Relaxed structures: Fm-3m Ag(100) on I-43m Li3NbO4(100)

8 cells of Ag(100) on 1 of Li3NbO4(100), with [010] along [001]; the film is strained by +2.4% and +2.4% in the plane and −3.3% along its normal. The learned potential PET-MAD placed the film on the substrate, for up to three pairs of terminations. DFT then relaxed up to 6 Å on each side of the interface, with the rest of the substrate held and the rest of the film rigid, and the same atoms of each slab alone.

The strained slab of Fm-3m Ag(100) alone (Ag48), relaxed in r2SCAN+rVV10:
48
Lattice="8.3594 0 0 0 8.3594 0 0 0 23.04" pbc="T T F"
Ag 3.139 1.051 6.631
Ag 7.319 1.051 6.631
Ag 1.05 3.141 6.631
Ag 5.229 3.141 6.631
Ag 3.139 5.231 6.631
Ag 7.319 5.231 6.631
Ag 1.05 7.32 6.631
Ag 5.229 7.32 6.631
Ag 1.05 1.051 8.572
Ag 5.23 1.051 8.572
Ag 3.14 3.14 8.572
Ag 7.319 3.14 8.572
Ag 1.05 5.23 8.572
Ag 5.23 5.23 8.572
Ag 3.14 7.32 8.572
Ag 7.319 7.32 8.572
Ag 3.14 1.05 10.521
Ag 7.32 1.05 10.521
Ag 1.051 3.14 10.521
Ag 5.23 3.14 10.521
Ag 3.14 5.23 10.521
Ag 7.32 5.23 10.521
Ag 1.051 7.32 10.521
Ag 5.23 7.32 10.521
Ag 1.052 1.05 12.505
Ag 5.231 1.05 12.505
Ag 3.141 3.14 12.505
Ag 7.321 3.14 12.505
Ag 1.052 5.23 12.505
Ag 5.231 5.23 12.505
Ag 3.141 7.32 12.505
Ag 7.321 7.32 12.505
Ag 3.138 1.049 14.489
Ag 7.317 1.049 14.489
Ag 1.048 3.139 14.489
Ag 5.228 3.139 14.489
Ag 3.138 5.229 14.489
Ag 7.317 5.229 14.489
Ag 1.048 7.318 14.489
Ag 5.228 7.318 14.489
Ag 1.047 1.051 16.422
Ag 5.227 1.051 16.422
Ag 3.137 3.14 16.422
Ag 7.316 3.14 16.422
Ag 1.047 5.23 16.422
Ag 5.227 5.23 16.422
Ag 3.137 7.32 16.422
Ag 7.316 7.32 16.422
